Relaxed point defects in Ta2NbC2 (C2/c)

Each is one defect in a periodic cell, named by the atoms that it adds and removes. Nearby atoms may have rearranged, and its site needn't be the most stable one. Unless it was free, the lattice is the bulk crystal's, which may come from another functional.

One interstitial Cl atom (C28ClNb14Ta28), relaxed in r2SCAN with the lattice free:
71
Lattice="0.0013 -9.4202 0.0006 -9.0107 0.0016 -5.1545 1.084 4.7106 -10.2358" pbc="T T T"
C -7.48 -5.566 -12.795
C -4.755 -3.954 -12.832
C -4.788 -0.801 -12.832
C -7.445 0.812 -12.796
Nb -6.602 -4.021 -11.542
Ta -3.919 -2.366 -11.547
Ta -6.601 -0.711 -11.542
Nb -3.908 0.695 -11.537
Ta -6.613 2.345 -11.536
Ta -3.909 3.991 -11.54
C -5.714 -5.524 -10.266
C -2.998 -3.951 -10.275
Cl -0.266 -2.378 -10.255
C -8.443 -0.818 -10.296
C -2.963 -0.809 -10.275
C -5.748 0.769 -10.263
C -0.286 0.792 -10.257
C -0.248 3.872 -10.253
Nb -2.111 -5.461 -8.974
Nb -7.567 -5.428 -9.007
Ta -4.835 -4.047 -8.991
Ta -7.561 -2.388 -9.012
Nb -4.834 -0.727 -8.993
Ta -7.571 0.655 -9.007
Ta -2.117 0.686 -8.974
Ta -4.855 2.322 -8.972
Ta 0.629 2.318 -8.965
Ta 0.674 -4.19 -8.907
Nb 0.67 -0.579 -8.903
Ta -2.382 -2.391 -8.795
C -3.971 -5.526 -7.702
C -6.656 -3.939 -7.727
C -1.187 -3.948 -7.712
C -6.687 -0.815 -7.726
C -1.221 -0.805 -7.709
C -3.942 0.769 -7.703
Ta -8.245 -7.075 -6.633
Nb -8.516 -4.004 -6.454
Ta -5.773 -2.367 -6.457
Ta -8.511 -0.731 -6.454
Ta -3.066 -7.078 -6.416
Ta -5.792 -5.418 -6.437
Ta -0.339 -5.428 -6.394
Nb -3.06 -4.038 -6.421
Ta -0.337 -2.365 -6.399
Ta -3.057 -0.701 -6.422
Nb -5.794 0.681 -6.436
Nb -0.337 0.692 -6.394
C -7.664 -8.656 -5.154
C -7.629 -5.514 -5.153
C -4.913 -3.942 -5.162
C -4.881 -0.814 -5.166
C -2.153 -5.531 -5.133
C 0.536 -3.936 -5.141
C -2.186 0.773 -5.132
Ta -6.709 -7.1 -3.881
Ta -1.279 -7.102 -3.875
Nb -4.026 -5.444 -3.886
Ta -6.719 -4.036 -3.889
Ta -1.277 -4.039 -3.88
Ta -4.015 -2.39 -3.893
Nb -6.72 -0.74 -3.892
Nb -1.281 -0.739 -3.881
Ta -4.027 0.665 -3.886
C -0.429 -5.519 -2.562
C -3.147 -3.9 -2.633
C -3.183 -0.858 -2.633
C -0.397 0.758 -2.565
Nb -2.286 -8.888 -1.37
Ta -2.29 -5.277 -1.367
Ta -2.247 -2.365 -1.309
